Relaxed surfaces of ZrTi3NiMgO10 (P-1)

Miller indices refer to the conventional cell with roughly a = 10.2 Å, b = 5.1 Å, c = 7.1 Å, alpha = 89.1°, beta = 110.4°, gamma = 90.2°. A slab's termination, or an adsorbate's site, needn't be the most stable one. Unless it was free, the lattice is the bulk crystal's, which may come from another functional.

A (10-1) slab (8 Mg, 8 Ni, 80 O, 24 Ti and 8 Zr atoms), relaxed in r2SCAN with the first 60 atoms held:
128
Lattice="10.3263 0 0 5.0265 10.1537 0 0 0 28.3754" pbc="T T F"
O 6.753 8.474 11.575
O 11.916 8.474 11.575
O 5.906 3.237 11.684
O 11.069 3.237 11.684
Ni 2.574 0.187 11.937
Ni 7.737 0.187 11.937
Ti 5.166 5.451 11.953
Ti 10.329 5.451 11.953
O 3.467 1.934 12.293
O 8.63 1.934 12.293
O 4.377 7.057 12.282
O 9.54 7.057 12.282
Zr 2.548 3.804 12.526
Zr 7.712 3.804 12.526
Ti 5.062 8.881 12.526
Ti 10.225 8.881 12.526
O 0.72 0.55 12.77
O 5.883 0.55 12.77
O 6.793 5.674 12.759
O 11.956 5.674 12.759
Ti 5.094 2.157 13.099
Ti 10.257 2.157 13.099
Ni 7.686 7.421 13.115
Ni 12.849 7.421 13.115
O 4.354 4.37 13.368
O 9.517 4.37 13.368
O 8.534 9.287 13.477
O 13.697 9.287 13.477
O 6.081 8.353 14.144
O 11.244 8.353 14.144
O 1.561 3.061 14.231
O 6.724 3.061 14.231
O 4.257 2.131 14.888
O 9.421 2.131 14.888
O 8.465 7.014 14.996
O 13.628 7.014 14.996
Mg 5.138 4.045 15.274
Mg 10.301 4.045 15.274
Ti 7.69 9.258 15.27
Ti 12.853 9.258 15.27
O 1.896 0.702 15.602
O 7.06 0.702 15.602
O 6.032 5.765 15.641
O 11.195 5.765 15.641
Ti 2.584 2.531 15.848
Ti 7.747 2.531 15.848
Zr 5.097 7.608 15.848
Zr 10.26 7.608 15.848
O 3.271 4.359 16.094
O 8.434 4.359 16.094
O 9.325 9.45 16.055
O 14.488 9.45 16.055
Mg 5.192 1.017 16.421
Mg 10.355 1.017 16.421
Ti 7.667 5.958 16.426
Ti 12.83 5.958 16.426
O 6.892 8.201 16.699
O 12.055 8.201 16.699
O 6.073 2.93 16.807
O 11.236 2.93 16.807
O 1.151 0.925 7.638
O 6.314 0.925 7.638
O 4.083 4.928 8.299
O 9.246 4.928 8.299
O 8.296 9.671 8.422
O 13.459 9.671 8.422
Ti 2.403 1.556 8.742
Ti 7.566 1.556 8.742
O 1.817 3.364 8.887
O 6.98 3.364 8.887
Mg 4.927 6.654 8.922
Mg 10.09 6.654 8.922
O 5.887 8.341 8.904
O 11.05 8.341 8.904
Zr 5.092 0.083 9.017
Zr 10.255 0.083 9.017
O 4.209 1.932 9.163
O 9.372 1.932 9.163
Ti 2.653 4.989 9.331
Ti 7.816 4.989 9.331
O 8.215 6.965 9.427
O 13.378 6.965 9.427
Mg 5.15 3.586 9.658
Mg 10.313 3.586 9.658
Ti 7.527 8.582 9.762
Ti 12.69 8.582 9.762
O 5.967 5.513 10.144
O 11.13 5.513 10.144
O 1.666 0.671 10.169
O 6.829 0.671 10.169
O 3.585 4.523 10.85
O 8.748 4.523 10.85
O 9.219 9.435 10.896
O 14.382 9.435 10.896
O 3.608 1.977 17.476
O 8.771 1.977 17.476
O 4.072 6.894 17.525
O 9.235 6.894 17.525
O 0.948 0.619 18.214
O 6.111 0.619 18.214
O 6.861 5.906 18.251
O 12.024 5.906 18.251
Ti 5.295 2.855 18.611
Ti 10.458 2.855 18.611
Ni 7.661 7.783 18.691
Ni 12.824 7.783 18.691
O 4.574 4.484 18.962
O 9.737 4.484 18.962
Ti 4.963 6.45 19.082
Ti 10.126 6.45 19.082
O 8.605 9.474 19.174
O 13.768 9.474 19.174
Zr 2.709 1.183 19.338
Zr 7.872 1.183 19.338
O 1.778 3.115 19.447
O 6.941 3.115 19.447
Ni 2.719 4.789 19.481
Ni 7.883 4.789 19.481
O 5.842 8.05 19.501
O 11.005 8.05 19.501
Ti 5.256 9.875 19.637
Ti 10.419 9.875 19.637
O 4.528 1.748 19.948
O 9.691 1.748 19.948
O 3.514 6.516 20.104
O 8.677 6.516 20.104
O 1.491 0.346 20.728
O 6.655 0.346 20.728

A (10-1) slab (8 Mg, 8 Ni, 80 O, 24 Ti and 8 Zr atoms), relaxed in r2SCAN with the first 66 atoms held:
128
Lattice="10.3263 0 0 5.0265 10.1537 0 0 0 28.3754" pbc="T T F"
O 1.491 0.346 6.397
O 6.655 0.346 6.397
O 3.514 6.516 7.021
O 8.677 6.516 7.021
O 4.528 1.748 7.177
O 9.691 1.748 7.177
Ti 5.256 9.875 7.488
Ti 10.419 9.875 7.488
Ni 2.719 4.789 7.644
Ni 7.883 4.789 7.644
O 5.842 8.05 7.625
O 11.005 8.05 7.625
O 1.778 3.115 7.678
O 6.941 3.115 7.678
Zr 2.709 1.183 7.788
Zr 7.872 1.183 7.788
Ti 4.963 6.45 8.044
Ti 10.126 6.45 8.044
O 8.605 9.474 7.951
O 13.768 9.474 7.951
O 4.574 4.484 8.164
O 9.737 4.484 8.164
Ni 7.661 7.783 8.435
Ni 12.824 7.783 8.435
Ti 5.295 2.855 8.515
Ti 10.458 2.855 8.515
O 0.948 0.619 8.911
O 6.111 0.619 8.911
O 6.861 5.906 8.875
O 12.024 5.906 8.875
O 3.608 1.977 9.649
O 8.771 1.977 9.649
O 4.072 6.894 9.601
O 9.235 6.894 9.601
O 6.073 2.93 10.318
O 11.236 2.93 10.318
O 6.892 8.201 10.426
O 12.055 8.201 10.426
Mg 5.192 1.017 10.704
Mg 10.355 1.017 10.704
Ti 7.667 5.958 10.699
Ti 12.83 5.958 10.699
O 3.271 4.359 11.032
O 8.434 4.359 11.032
O 9.325 9.45 11.071
O 14.488 9.45 11.071
Ti 2.584 2.531 11.278
Ti 7.747 2.531 11.278
Zr 5.097 7.608 11.278
Zr 10.26 7.608 11.278
O 1.896 0.702 11.524
O 7.06 0.702 11.524
O 6.032 5.765 11.485
O 11.195 5.765 11.485
Mg 5.138 4.045 11.851
Mg 10.301 4.045 11.851
Ti 7.69 9.258 11.856
Ti 12.853 9.258 11.856
O 8.465 7.014 12.129
O 13.628 7.014 12.129
O 4.257 2.131 12.237
O 9.421 2.131 12.237
O 1.561 3.061 12.894
O 6.724 3.061 12.894
O 6.081 8.353 12.981
O 11.244 8.353 12.981
O 4.39 4.384 13.744
O 9.554 4.384 13.744
O 8.531 9.297 13.66
O 13.694 9.297 13.66
Ti 5.109 2.165 14.04
Ti 10.272 2.165 14.04
Ni 7.682 7.455 14.017
Ni 12.845 7.455 14.017
O 0.729 0.567 14.322
O 5.892 0.567 14.322
O 6.843 5.689 14.366
O 12.007 5.689 14.366
Zr 2.564 3.799 14.507
Zr 7.727 3.799 14.507
Ti 5.024 8.922 14.683
Ti 10.187 8.922 14.683
O 3.485 1.954 14.856
O 8.648 1.954 14.856
O 4.391 7.059 14.884
O 9.554 7.059 14.884
Ni 2.568 0.201 15.175
Ni 7.731 0.201 15.175
Ti 5.223 5.461 15.162
Ti 10.386 5.461 15.162
O 5.949 3.273 15.448
O 11.112 3.273 15.448
O 6.737 8.508 15.575
O 11.9 8.508 15.575
O 3.592 4.519 16.243
O 8.755 4.519 16.243
O 9.219 9.473 16.244
O 14.382 9.473 16.244
O 1.652 0.681 16.969
O 6.815 0.681 16.969
O 5.974 5.537 16.976
O 11.137 5.537 16.976
Mg 5.144 3.603 17.449
Mg 10.307 3.603 17.449
Ti 7.507 8.597 17.391
Ti 12.67 8.597 17.391
Ti 2.658 4.997 17.74
Ti 7.821 4.997 17.74
O 8.211 6.984 17.687
O 13.374 6.984 17.687
O 4.208 1.945 17.971
O 9.371 1.945 17.971
Zr 5.096 0.107 18.159
Zr 10.26 0.106 18.159
O 1.809 3.379 18.225
O 6.972 3.379 18.225
Mg 4.92 6.658 18.2
Mg 10.083 6.658 18.2
O 5.874 8.352 18.245
O 11.038 8.352 18.245
Ti 2.4 1.594 18.377
Ti 7.563 1.594 18.377
O 8.295 9.68 18.718
O 13.458 9.68 18.718
O 4.074 4.934 18.797
O 9.237 4.934 18.797
O 1.162 0.955 19.506
O 6.325 0.955 19.506

A (10-1) slab with OH added as an adsorbate (1 H, 8 Mg, 8 Ni, 81 O, 24 Ti and 8 Zr atoms, net moment 1 μB), relaxed in r2SCAN with the first 66 atoms held:
130
Lattice="10.3263 0 0 5.0265 10.1537 0 0 0 28.3754" pbc="T T F"
O 1.151 0.925 6.388
O 6.314 0.925 6.388
O 4.083 4.928 7.049
O 9.246 4.928 7.049
O 8.296 9.671 7.172
O 13.459 9.671 7.172
Ti 2.403 1.556 7.492
Ti 7.566 1.556 7.492
O 1.817 3.364 7.637
O 6.98 3.364 7.637
Mg 4.927 6.654 7.672
Mg 10.09 6.654 7.672
O 5.887 8.341 7.654
O 11.05 8.341 7.654
Zr 5.092 0.083 7.767
Zr 10.255 0.083 7.767
O 4.209 1.932 7.913
O 9.372 1.932 7.913
Ti 2.653 4.989 8.081
Ti 7.816 4.989 8.081
O 8.215 6.965 8.177
O 13.378 6.965 8.177
Mg 5.15 3.586 8.408
Mg 10.313 3.586 8.408
Ti 7.527 8.582 8.512
Ti 12.69 8.582 8.512
O 1.666 0.671 8.919
O 6.829 0.671 8.919
O 5.967 5.513 8.894
O 11.13 5.513 8.894
O 3.585 4.523 9.6
O 8.748 4.523 9.6
O 9.219 9.435 9.646
O 14.382 9.435 9.646
O 6.753 8.474 10.325
O 11.916 8.474 10.325
O 5.906 3.237 10.434
O 11.069 3.237 10.434
Ni 2.574 0.187 10.687
Ni 7.737 0.187 10.687
Ti 5.166 5.451 10.703
Ti 10.329 5.451 10.703
O 3.467 1.934 11.043
O 8.63 1.934 11.043
O 4.377 7.057 11.032
O 9.54 7.057 11.032
Zr 2.548 3.804 11.276
Zr 7.712 3.804 11.276
Ti 5.062 8.881 11.276
Ti 10.225 8.881 11.276
O 0.72 0.55 11.52
O 5.883 0.55 11.52
O 6.793 5.674 11.509
O 11.956 5.674 11.509
Ti 5.094 2.157 11.849
Ti 10.257 2.157 11.849
Ni 7.686 7.421 11.865
Ni 12.849 7.421 11.865
O 4.354 4.37 12.118
O 9.517 4.37 12.118
O 8.534 9.287 12.227
O 13.697 9.287 12.227
O 6.081 8.353 12.894
O 11.244 8.353 12.894
O 1.561 3.061 12.981
O 6.724 3.061 12.981
O 4.253 2.134 13.643
O 9.424 2.121 13.642
O 8.455 7.01 13.726
O 13.611 7.011 13.75
Mg 5.135 4.021 14.025
Mg 10.319 4.024 14.023
Ti 12.863 9.243 14.034
Ti 7.675 9.257 14.016
O 1.891 0.702 14.315
O 7.063 0.682 14.317
O 6.007 5.753 14.36
O 11.171 5.759 14.425
Zr 10.264 7.619 14.506
Ti 7.775 2.496 14.649
Zr 5.097 7.6 14.603
Ti 2.604 2.505 14.666
O 8.447 4.337 14.849
O 9.313 9.437 14.82
O 14.485 9.437 14.837
O 3.255 4.366 14.861
Mg 5.192 1.012 15.119
Mg 10.36 1.02 15.132
Ti 7.638 5.923 15.133
Ti 12.823 5.968 15.184
O 6.875 8.198 15.454
O 12.033 8.169 15.47
O 6.079 2.906 15.555
O 11.227 2.928 15.587
O 3.588 1.949 16.219
O 8.766 1.946 16.233
O 9.251 6.905 16.241
O 4.079 6.842 16.292
O 6.902 5.906 16.902
O 0.935 0.624 16.953
O 6.107 0.625 16.955
O 11.946 5.855 17.041
Ti 5.305 2.86 17.351
Ti 10.388 2.868 17.369
Ni 7.646 7.779 17.376
Ni 12.838 7.752 17.432
O 4.484 4.429 17.597
O 9.533 4.47 17.746
Ti 10.148 6.429 17.733
O 8.57 9.48 17.919
O 13.74 9.475 17.939
Ti 5.017 6.359 17.98
Zr 2.672 1.196 18.108
Zr 7.84 1.176 18.12
O 1.707 3.12 18.216
O 6.972 3.172 18.17
Ni 2.694 4.77 18.247
O 10.961 8.03 18.239
O 5.825 8.05 18.202
Ni 7.782 4.901 18.394
Ti 5.239 9.848 18.351
Ti 10.386 9.861 18.351
O 4.509 1.751 18.679
O 9.664 1.751 18.698
O 8.632 6.491 18.823
O 3.481 6.505 18.853
O 6.289 5.483 19.373
O 1.455 0.332 19.47
O 6.605 0.331 19.473
H 6.649 6.171 19.951

A (10-1) slab (8 Mg, 8 Ni, 80 O, 24 Ti and 8 Zr atoms), relaxed in r2SCAN with the first 66 atoms held:
128
Lattice="10.3263 0 0 5.0265 10.1537 0 0 0 28.3754" pbc="T T F"
O 1.151 0.925 6.388
O 6.314 0.925 6.388
O 4.083 4.928 7.049
O 9.246 4.928 7.049
O 8.296 9.671 7.172
O 13.459 9.671 7.172
Ti 2.403 1.556 7.492
Ti 7.566 1.556 7.492
O 1.817 3.364 7.637
O 6.98 3.364 7.637
Mg 4.927 6.654 7.672
Mg 10.09 6.654 7.672
O 5.887 8.341 7.654
O 11.05 8.341 7.654
Zr 5.092 0.083 7.767
Zr 10.255 0.083 7.767
O 4.209 1.932 7.913
O 9.372 1.932 7.913
Ti 2.653 4.989 8.081
Ti 7.816 4.989 8.081
O 8.215 6.965 8.177
O 13.378 6.965 8.177
Mg 5.15 3.586 8.408
Mg 10.313 3.586 8.408
Ti 7.527 8.582 8.512
Ti 12.69 8.582 8.512
O 1.666 0.671 8.919
O 6.829 0.671 8.919
O 5.967 5.513 8.894
O 11.13 5.513 8.894
O 3.585 4.523 9.6
O 8.748 4.523 9.6
O 9.219 9.435 9.646
O 14.382 9.435 9.646
O 6.753 8.474 10.325
O 11.916 8.474 10.325
O 5.906 3.237 10.434
O 11.069 3.237 10.434
Ni 2.574 0.187 10.687
Ni 7.737 0.187 10.687
Ti 5.166 5.451 10.703
Ti 10.329 5.451 10.703
O 3.467 1.934 11.043
O 8.63 1.934 11.043
O 4.377 7.057 11.032
O 9.54 7.057 11.032
Zr 2.548 3.804 11.276
Zr 7.712 3.804 11.276
Ti 5.062 8.881 11.276
Ti 10.225 8.881 11.276
O 0.72 0.55 11.52
O 5.883 0.55 11.52
O 6.793 5.674 11.509
O 11.956 5.674 11.509
Ti 5.094 2.157 11.849
Ti 10.257 2.157 11.849
Ni 7.686 7.421 11.865
Ni 12.849 7.421 11.865
O 4.354 4.37 12.118
O 9.517 4.37 12.118
O 8.534 9.287 12.227
O 13.697 9.287 12.227
O 6.081 8.353 12.894
O 11.244 8.353 12.894
O 1.561 3.061 12.981
O 6.724 3.061 12.981
O 4.262 2.129 13.646
O 9.425 2.127 13.645
O 8.43 7 13.74
O 13.594 7.002 13.741
Mg 5.14 4.01 14.03
Mg 10.302 4.009 14.03
Ti 7.679 9.247 14.033
Ti 12.842 9.244 14.035
O 1.896 0.687 14.321
O 7.057 0.686 14.32
O 5.987 5.745 14.413
O 11.151 5.745 14.41
Zr 5.088 7.61 14.515
Zr 10.247 7.606 14.513
Ti 2.614 2.503 14.675
Ti 7.776 2.498 14.672
O 9.313 9.43 14.829
O 14.475 9.431 14.829
O 3.261 4.361 14.878
O 8.425 4.359 14.876
Mg 5.195 1.007 15.134
Mg 10.362 1.008 15.135
Ti 7.618 5.947 15.184
Ti 12.782 5.951 15.183
O 6.853 8.167 15.458
O 12.015 8.165 15.457
O 6.088 2.904 15.576
O 11.25 2.904 15.576
O 3.606 1.947 16.227
O 8.768 1.942 16.227
O 4.064 6.899 16.251
O 9.227 6.895 16.25
O 0.956 0.614 16.968
O 6.116 0.605 16.964
O 6.855 5.879 17.012
O 12.018 5.879 17.012
Ti 5.319 2.838 17.383
Ti 10.471 2.834 17.38
Ni 7.665 7.761 17.428
Ni 12.828 7.761 17.433
O 4.576 4.461 17.697
O 9.735 4.461 17.697
Ti 4.961 6.441 17.786
Ti 10.124 6.435 17.785
O 8.598 9.462 17.926
O 13.772 9.453 17.929
Zr 7.864 1.147 18.121
Zr 2.703 1.166 18.125
O 1.782 3.1 18.217
O 6.955 3.094 18.218
Ni 2.731 4.777 18.239
Ni 7.892 4.779 18.246
O 5.849 8.034 18.24
O 11.008 8.032 18.238
Ti 5.26 9.842 18.374
Ti 10.412 9.837 18.369
O 4.527 1.738 18.703
O 9.685 1.733 18.703
O 3.527 6.5 18.839
O 8.691 6.502 18.837
O 1.483 0.318 19.487
O 6.638 0.311 19.483

A (10-1) slab (8 Mg, 8 Ni, 80 O, 24 Ti and 8 Zr atoms), relaxed in HSE06+D4 with the first 66 atoms held:
128
Lattice="10.3263 0 0 5.0265 10.1537 0 0 0 28.3754" pbc="T T F"
O 1.151 0.925 6.388
O 6.314 0.925 6.388
O 4.083 4.928 7.049
O 9.246 4.928 7.049
O 8.296 9.671 7.172
O 13.459 9.671 7.172
Ti 2.403 1.556 7.492
Ti 7.566 1.556 7.492
O 1.817 3.364 7.637
O 6.98 3.364 7.637
Mg 4.927 6.654 7.672
Mg 10.09 6.654 7.672
O 5.887 8.341 7.654
O 11.05 8.341 7.654
Zr 5.092 0.083 7.767
Zr 10.255 0.083 7.767
O 4.209 1.932 7.913
O 9.372 1.932 7.913
Ti 2.653 4.989 8.081
Ti 7.816 4.989 8.081
O 8.215 6.965 8.177
O 13.378 6.965 8.177
Mg 5.15 3.586 8.408
Mg 10.313 3.586 8.408
Ti 7.527 8.582 8.512
Ti 12.69 8.582 8.512
O 1.666 0.671 8.919
O 6.829 0.671 8.919
O 5.967 5.513 8.894
O 11.13 5.513 8.894
O 3.585 4.523 9.6
O 8.748 4.523 9.6
O 9.219 9.435 9.646
O 14.382 9.435 9.646
O 6.753 8.474 10.325
O 11.916 8.474 10.325
O 5.906 3.237 10.434
O 11.069 3.237 10.434
Ni 2.574 0.187 10.687
Ni 7.737 0.187 10.687
Ti 5.166 5.451 10.703
Ti 10.329 5.451 10.703
O 3.467 1.934 11.043
O 8.63 1.934 11.043
O 4.377 7.057 11.032
O 9.54 7.057 11.032
Zr 2.548 3.804 11.276
Zr 7.712 3.804 11.276
Ti 5.062 8.881 11.276
Ti 10.225 8.881 11.276
O 0.72 0.55 11.52
O 5.883 0.55 11.52
O 6.793 5.674 11.509
O 11.956 5.674 11.509
Ti 5.094 2.157 11.849
Ti 10.257 2.157 11.849
Ni 7.686 7.421 11.865
Ni 12.849 7.421 11.865
O 4.354 4.37 12.118
O 9.517 4.37 12.118
O 8.534 9.287 12.227
O 13.697 9.287 12.227
O 6.081 8.353 12.894
O 11.244 8.353 12.894
O 1.561 3.061 12.981
O 6.724 3.061 12.981
O 4.266 2.135 13.62
O 9.429 2.135 13.62
O 8.444 6.992 13.735
O 13.607 6.992 13.735
Mg 5.142 4.018 14.022
Mg 10.305 4.018 14.022
Ti 7.684 9.25 14.018
Ti 12.848 9.25 14.018
O 1.917 0.689 14.292
O 7.08 0.689 14.292
O 5.996 5.752 14.396
O 11.159 5.752 14.395
Zr 5.09 7.606 14.497
Zr 10.253 7.606 14.497
Ti 2.612 2.498 14.642
Ti 7.775 2.498 14.642
O 3.248 4.355 14.85
O 8.411 4.355 14.85
O 9.313 9.421 14.799
O 14.476 9.421 14.799
Mg 5.203 0.997 15.086
Mg 10.366 0.997 15.086
Ti 7.626 5.941 15.147
Ti 12.789 5.941 15.147
O 6.855 8.175 15.413
O 12.018 8.175 15.413
O 6.094 2.892 15.54
O 11.257 2.892 15.54
O 3.609 1.944 16.175
O 8.772 1.944 16.175
O 4.072 6.876 16.208
O 9.235 6.876 16.208
O 0.964 0.602 16.907
O 6.127 0.602 16.908
O 6.868 5.887 16.967
O 12.031 5.887 16.967
Ti 5.324 2.834 17.329
Ti 10.487 2.834 17.329
Ni 7.673 7.776 17.386
Ni 12.836 7.776 17.386
O 4.607 4.452 17.633
O 9.77 4.451 17.633
Ti 4.982 6.429 17.725
Ti 10.146 6.429 17.725
O 8.617 9.469 17.874
O 13.781 9.469 17.874
Zr 2.71 1.152 18.046
Zr 7.873 1.152 18.046
O 1.792 3.077 18.153
O 6.956 3.077 18.153
Ni 2.75 4.762 18.18
Ni 7.913 4.763 18.181
O 5.835 8.038 18.164
O 10.998 8.038 18.163
Ti 5.265 9.842 18.301
Ti 10.428 9.842 18.301
O 4.528 1.73 18.624
O 9.691 1.73 18.624
O 3.579 6.479 18.781
O 8.742 6.479 18.781
O 1.484 0.309 19.398
O 6.647 0.309 19.398

A (10-1) slab with OH added as an adsorbate (1 H, 8 Mg, 8 Ni, 81 O, 24 Ti and 8 Zr atoms, net moment 1 μB), relaxed in HSE06+D4 with the first 66 atoms held:
130
Lattice="10.3263 0 0 5.0265 10.1537 0 0 0 28.3754" pbc="T T F"
O 1.151 0.925 6.388
O 6.314 0.925 6.388
O 4.083 4.928 7.049
O 9.246 4.928 7.049
O 8.296 9.671 7.172
O 13.459 9.671 7.172
Ti 2.403 1.556 7.492
Ti 7.566 1.556 7.492
O 1.817 3.364 7.637
O 6.98 3.364 7.637
Mg 4.927 6.654 7.672
Mg 10.09 6.654 7.672
O 5.887 8.341 7.654
O 11.05 8.341 7.654
Zr 5.092 0.083 7.767
Zr 10.255 0.083 7.767
O 4.209 1.932 7.913
O 9.372 1.932 7.913
Ti 2.653 4.989 8.081
Ti 7.816 4.989 8.081
O 8.215 6.965 8.177
O 13.378 6.965 8.177
Mg 5.15 3.586 8.408
Mg 10.313 3.586 8.408
Ti 7.527 8.582 8.512
Ti 12.69 8.582 8.512
O 1.666 0.671 8.919
O 6.829 0.671 8.919
O 5.967 5.513 8.894
O 11.13 5.513 8.894
O 3.585 4.523 9.6
O 8.748 4.523 9.6
O 9.219 9.435 9.646
O 14.382 9.435 9.646
O 6.753 8.474 10.325
O 11.916 8.474 10.325
O 5.906 3.237 10.434
O 11.069 3.237 10.434
Ni 2.574 0.187 10.687
Ni 7.737 0.187 10.687
Ti 5.166 5.451 10.703
Ti 10.329 5.451 10.703
O 3.467 1.934 11.043
O 8.63 1.934 11.043
O 4.377 7.057 11.032
O 9.54 7.057 11.032
Zr 2.548 3.804 11.276
Zr 7.712 3.804 11.276
Ti 5.062 8.881 11.276
Ti 10.225 8.881 11.276
O 0.72 0.55 11.52
O 5.883 0.55 11.52
O 6.793 5.674 11.509
O 11.956 5.674 11.509
Ti 5.094 2.157 11.849
Ti 10.257 2.157 11.849
Ni 7.686 7.421 11.865
Ni 12.849 7.421 11.865
O 4.354 4.37 12.118
O 9.517 4.37 12.118
O 8.534 9.287 12.227
O 13.697 9.287 12.227
O 6.081 8.353 12.894
O 11.244 8.353 12.894
O 1.561 3.061 12.981
O 6.724 3.061 12.981
O 4.258 2.141 13.617
O 9.427 2.125 13.616
O 8.468 7.001 13.723
O 13.622 7.001 13.746
Mg 5.133 4.03 14.016
Mg 10.321 4.034 14.011
Ti 12.866 9.248 14.019
Ti 7.678 9.265 13.999
O 1.91 0.705 14.285
O 7.085 0.684 14.291
O 6.014 5.758 14.34
O 11.178 5.768 14.409
Zr 10.265 7.62 14.489
Ti 2.601 2.506 14.639
Ti 7.774 2.497 14.617
Zr 5.101 7.596 14.582
O 8.435 4.328 14.816
O 3.24 4.362 14.834
O 9.312 9.43 14.79
O 14.484 9.425 14.808
Mg 5.197 1.005 15.069
Mg 10.365 1.008 15.082
Ti 7.642 5.912 15.096
Ti 12.826 5.963 15.147
O 6.873 8.21 15.408
O 12.034 8.175 15.427
O 6.087 2.895 15.519
O 11.232 2.915 15.549
O 8.772 1.948 16.182
O 3.588 1.95 16.166
O 4.084 6.823 16.246
O 9.261 6.892 16.204
O 6.92 5.906 16.846
O 0.943 0.61 16.894
O 6.116 0.625 16.898
O 11.95 5.863 16.998
Ti 5.318 2.858 17.3
Ti 10.388 2.866 17.314
Ni 7.644 7.8 17.317
Ni 12.847 7.763 17.389
O 4.514 4.419 17.535
O 9.545 4.462 17.668
Ti 10.164 6.424 17.677
Ti 5.035 6.343 17.917
O 8.581 9.496 17.863
O 13.75 9.49 17.885
Zr 2.67 1.191 18.034
Zr 7.847 1.175 18.046
O 1.703 3.101 18.148
O 6.978 3.164 18.101
O 5.81 8.046 18.13
Ni 2.709 4.752 18.184
O 10.941 8.034 18.17
Ni 7.805 4.893 18.329
Ti 5.245 9.838 18.277
Ti 10.39 9.87 18.281
O 4.505 1.747 18.598
O 9.661 1.757 18.619
O 8.672 6.449 18.772
O 3.528 6.482 18.797
O 6.323 5.48 19.296
O 1.449 0.322 19.383
O 6.606 0.33 19.387
H 6.673 6.15 19.894
